Relaxed structures from a DFT study of interstitial W in SiC (P63mc); 4H polytype

They can include metastable forms, forms that only their symmetry keeps from distorting, and reference structures, such as a clean host or a free molecule. Many lattices were held, and may come from another functional. Learned potentials proposed many of the starting structures, and made any amorphous part.

A supercell with the defect (80 C, 80 Si and 1 W atoms, charge +2), relaxed in r2SCAN:
161
Lattice="-6.1558 10.6622 0 7.6948 -2.6655 -10.0772 -12.3116 -5.3311 0" pbc="T T T"
Si -3.075 -5.329 -10.074
Si -4.617 -2.666 -10.07
Si -1.54 -2.668 -10.07
Si -6.15 0.002 -10.073
Si -3.076 0.001 -10.069
Si -0.001 -0.007 -10.074
Si -1.536 2.665 -10.075
C -7.57 2.734 -8.252
C -6.157 -5.332 -8.187
C -3.072 -5.33 -8.185
C -7.692 -2.672 -8.188
C -4.616 -2.666 -8.184
C -1.544 -2.669 -8.185
C 1.526 -2.659 -8.191
C 4.531 -2.617 -8.234
C -9.196 -0.03 -8.244
C -6.144 0.004 -8.185
C -3.074 0 -8.184
C -0.006 -0.017 -8.188
C 3.074 -0.005 -8.195
C 1.54 2.558 -8.233
C -10.774 2.691 -8.231
C -4.592 2.674 -8.189
C -1.53 2.667 -8.184
C -6.14 5.347 -8.19
C -3.074 5.336 -8.188
C -0.004 5.33 -8.195
Si -9.069 1.866 -7.953
Si 1.529 4.247 -7.703
Si -4.612 -6.194 -7.554
Si -6.15 -3.554 -7.555
Si -3.078 -3.549 -7.553
Si -0.005 -3.544 -7.556
Si -7.66 -0.902 -7.56
Si -4.606 -0.891 -7.553
Si -1.544 -0.898 -7.554
Si 1.534 -0.891 -7.555
Si 4.602 -0.858 -7.554
Si -0.024 1.737 -7.553
Si 3.101 1.746 -7.555
Si -6.101 1.774 -7.553
Si -3.068 1.774 -7.555
Si -4.613 4.447 -7.554
Si -7.672 4.487 -7.554
Si -3.122 7.107 -7.554
Si -0.183 7.192 -7.639
Si -1.556 4.433 -7.542
W -10.662 0.924 -6.697
C -7.7 -6.217 -5.663
C -9.234 -3.559 -5.666
C -6.157 -3.552 -5.663
C -3.08 -3.553 -5.661
C -7.682 -0.897 -5.671
C -4.616 -0.891 -5.662
C -1.542 -0.892 -5.662
C 1.535 -0.889 -5.662
C -6.152 1.781 -5.666
C -3.079 1.771 -5.663
C -0.003 1.77 -5.663
C -7.694 4.441 -5.666
C -4.623 4.444 -5.663
C -1.568 4.429 -5.656
C -10.779 4.463 -5.665
C -6.16 7.108 -5.663
C -3.085 7.111 -5.662
C -10.817 -0.926 -5.568
C -12.363 1.779 -5.586
C -9.221 1.81 -5.462
Si -6.166 -5.319 -5.036
Si -7.691 -2.676 -5.038
Si -4.616 -2.665 -5.036
Si -1.541 -2.666 -5.04
Si -6.142 0.003 -5.037
Si -3.078 -0.005 -5.04
Si -0.005 -0.009 -5.04
Si 3.071 -0.004 -5.036
Si -1.547 2.65 -5.033
Si 1.538 2.631 -5.02
Si -7.661 2.683 -4.999
Si -4.609 2.669 -5.039
Si -9.227 5.341 -5.035
Si -6.155 5.334 -5.039
Si -3.097 5.334 -5.034
Si -4.627 7.999 -5.039
Si -1.568 8.014 -5.016
Si -9.154 -0.049 -4.948
Si -10.777 2.763 -4.938
Si -0.089 5.282 -4.942
C -9.231 -5.329 -3.151
C -7.694 -2.661 -3.155
C -4.618 -2.667 -3.151
C -6.159 0.001 -3.154
C -3.08 -0.002 -3.153
C -0.002 -0.002 -3.152
C -4.613 2.666 -3.156
C -12.309 5.331 -3.153
C -6.157 5.328 -3.152
C -7.698 7.994 -3.153
C -4.619 7.995 -3.152
C -10.773 -2.67 -3.141
C -12.326 -0.004 -3.098
C -9.23 -0.012 -3.1
C -13.857 2.667 -3.138
C -10.785 2.678 -3.092
C -7.687 2.669 -3.127
C -1.538 2.664 -3.149
C -9.233 5.329 -3.149
C -3.079 5.33 -3.15
Si -10.773 -4.446 -2.528
Si -7.683 -4.435 -2.536
Si -12.314 -1.792 -2.499
Si -9.231 -1.796 -2.498
Si -6.152 -1.776 -2.521
Si -3.08 -1.779 -2.529
Si -13.867 0.894 -2.496
Si -10.777 0.889 -2.494
Si -7.683 0.891 -2.499
Si -4.62 0.89 -2.532
Si -1.543 0.887 -2.532
Si -15.393 3.556 -2.527
Si -12.327 3.566 -2.493
Si -9.224 3.562 -2.496
Si -6.147 3.551 -2.52
Si -3.077 3.552 -2.52
Si -10.77 6.221 -2.519
Si -7.695 6.219 -2.527
Si -4.617 6.214 -2.533
Si -6.16 8.882 -2.538
C -10.766 -4.44 -0.634
C -12.31 -1.782 -0.611
C -9.231 -1.782 -0.613
C -6.149 -1.772 -0.626
C -13.853 0.892 -0.61
C -10.773 0.888 -0.611
C -7.696 0.886 -0.615
C -4.628 0.894 -0.642
C -1.546 0.892 -0.637
C -6.154 3.539 -0.635
C -15.381 3.56 -0.636
C -12.313 3.56 -0.608
C -9.229 3.556 -0.61
C -3.076 3.552 -0.624
C -13.819 6.238 -0.65
C -10.763 6.221 -0.624
C -7.691 6.217 -0.627
C -4.614 6.207 -0.64
C -9.234 8.886 -0.629
C -6.156 8.883 -0.642
Si -3.099 0.01 -0.05
Si -0.009 0.002 -0.058
Si -6.155 5.304 -0.053
Si -15.344 5.357 -0.081
Si -4.614 7.985 -0.065
Si -7.683 -2.656 -0.001
Si -6.159 0.001 -0.002
Si -4.615 2.663 -0.008
Si -1.54 2.667 -0.001
Si -12.297 5.336 0
Si -3.074 5.325 -0.002
Si -10.773 7.996 -0.004
Si -7.694 7.999 -0.034
